Relaxed structures from a DFT study of S substituting for Si at the (011) twin boundary in MnP-type NiSi

They can include metastable forms and reference structures, such as a clean host or a free molecule. Learned potentials proposed many of the starting structures, and made any amorphous part.

A bicrystal and its third vector (Ni80SSi79), relaxed in r2SCAN:
160
Lattice="5.111 6.4961 -0.0024 -5.111 6.4961 0.0048 -0.0204 0.0054 28.7741" pbc="T T T"
Ni 1.278 2.073 0
Ni -1.278 2.72 0.001
Ni -1.278 5.322 0.004
Ni 3.833 5.321 0.001
Ni 1.277 5.969 -0.002
Ni 1.278 8.569 0.003
Ni -1.278 9.217 0.005
Si 0.4 3.998 0.949
Si -0.401 0.751 0.952
Si -0.4 7.246 0.956
Si 0.401 10.495 0.95
Si -2.846 5.53 1.96
Si 2.265 5.53 1.958
Si -2.265 8.777 1.965
Si 2.845 8.778 1.96
Ni -1.218 4.204 2.688
Ni -3.893 7.45 2.689
Ni 1.218 7.451 2.688
Ni -1.219 10.698 2.69
Ni 1.315 3.653 3.069
Ni -1.315 6.9 3.075
Ni 3.795 6.9 3.069
Ni 1.315 10.15 3.07
Si -0.349 2.334 3.842
Si 0.348 5.583 3.844
Si -0.348 8.831 3.85
Si 0.347 12.079 3.842
Si -2.187 3.989 4.791
Si 2.92 3.988 4.789
Si -2.922 7.237 4.791
Si 2.189 7.237 4.79
Ni 1.237 2.688 5.581
Ni -1.241 5.937 5.584
Ni 3.869 5.937 5.584
Ni 1.242 9.188 5.587
Ni -1.319 2.105 5.929
Ni -3.793 5.355 5.93
Ni 1.314 5.352 5.932
Ni -1.319 8.605 5.936
Si 0.358 0.806 6.702
Si -0.362 4.05 6.716
Si 0.363 7.303 6.7
Si -0.361 10.552 6.704
Si -2.194 5.698 7.664
Si 2.917 5.693 7.668
Si -2.928 8.95 7.668
Si 2.2 8.949 7.669
Ni -1.242 7.658 8.439
Ni 1.242 10.885 8.447
Ni 1.234 4.402 8.467
Ni 3.866 7.639 8.45
Ni -1.313 3.821 8.809
Ni -3.797 7.048 8.785
Ni 1.322 7.066 8.784
Ni -1.306 10.299 8.783
Si -0.383 5.8 9.547
Si 0.364 2.491 9.562
Si 0.372 9.006 9.604
Si -0.369 12.252 9.591
Si -2.912 4.164 10.537
Si 2.239 4.163 10.503
Si -2.211 7.415 10.535
Si 2.892 7.429 10.544
Ni -1.233 2.837 11.349
Ni -3.88 6.094 11.319
Ni 1.255 6.086 11.32
Ni -1.249 9.347 11.33
Ni 1.335 2.278 11.67
Ni 3.753 5.54 11.687
Ni -1.311 5.56 11.659
Ni 1.336 8.818 11.731
S 0.314 4.211 12.313
Si -0.308 7.487 12.44
Si 0.284 10.735 12.431
Si -0.299 0.949 12.458
Si -2.951 5.745 13.446
Si 2.186 5.829 13.453
Si -2.176 8.995 13.453
Si 2.952 9.014 13.494
Ni 1.222 3.866 14.315
Ni -1.309 7.032 14.403
Ni 3.83 7.043 14.434
Ni -3.858 7.691 14.377
Ni 1.248 7.696 14.395
Ni 1.242 10.285 14.397
Ni -1.306 10.931 14.377
Ni -1.373 4.428 14.606
Si -0.377 2.51 15.377
Si 0.364 5.774 15.362
Si -0.44 9.007 15.354
Si 0.38 12.255 15.351
Si 2.2 4.185 16.31
Si -2.911 4.223 16.396
Si -2.311 7.46 16.362
Si 2.804 7.471 16.37
Ni 1.183 2.264 17.145
Ni -1.258 5.545 17.108
Ni 3.834 5.538 17.066
Ni 1.171 8.792 17.098
Ni -1.353 2.85 17.473
Ni -3.839 6.09 17.488
Ni 1.274 6.084 17.468
Ni -1.366 9.345 17.461
Si 0.318 4.154 18.243
Si 0.289 10.663 18.248
Si -0.405 0.903 18.251
Si -0.393 7.413 18.251
Si -2.228 5.761 19.203
Si 2.884 5.758 19.182
Si -2.953 9.005 19.22
Si 2.15 9.011 19.192
Ni -1.28 3.812 19.991
Ni -3.912 7.058 19.998
Ni 1.201 7.059 19.984
Ni -1.281 10.307 19.996
Ni 1.279 4.4 20.327
Ni -1.355 7.641 20.346
Ni 3.75 7.641 20.334
Ni 1.273 10.892 20.332
Si 0.32 2.451 21.108
Si -0.401 5.693 21.109
Si 0.322 8.944 21.107
Si -0.405 12.193 21.113
Si -2.234 4.059 22.073
Si 2.875 4.055 22.073
Si -2.96 7.308 22.079
Si 2.152 7.304 22.07
Ni -1.281 2.11 22.849
Ni -3.914 5.36 22.847
Ni 1.198 5.359 22.846
Ni -1.279 8.605 22.856
Ni 1.273 2.694 23.192
Ni -1.355 5.943 23.19
Ni 3.755 5.943 23.19
Ni 1.275 9.191 23.186
Si 0.326 0.746 23.987
Si -0.408 3.994 23.988
Si 0.328 7.242 23.985
Si -0.406 10.49 23.99
Si -2.945 5.589 24.933
Si 2.167 5.589 24.932
Si -2.25 8.838 24.939
Si 2.861 8.837 24.931
Ni 1.199 3.66 25.705
Ni -1.282 6.909 25.708
Ni 3.83 6.908 25.705
Ni 1.199 10.156 25.705
Ni -1.379 4.209 26.09
Ni -3.815 7.457 26.096
Ni 1.296 7.457 26.089
Ni -1.378 10.707 26.092
Si -0.332 2.289 26.816
Si 0.247 5.537 26.814
Si -0.331 8.786 26.82
Si 0.25 12.032 26.814
Si -2.997 4.008 27.827
Si 2.115 4.009 27.824
Si -2.195 7.257 27.829
Si 2.915 7.257 27.824
Ni -3.854 5.975 28.774
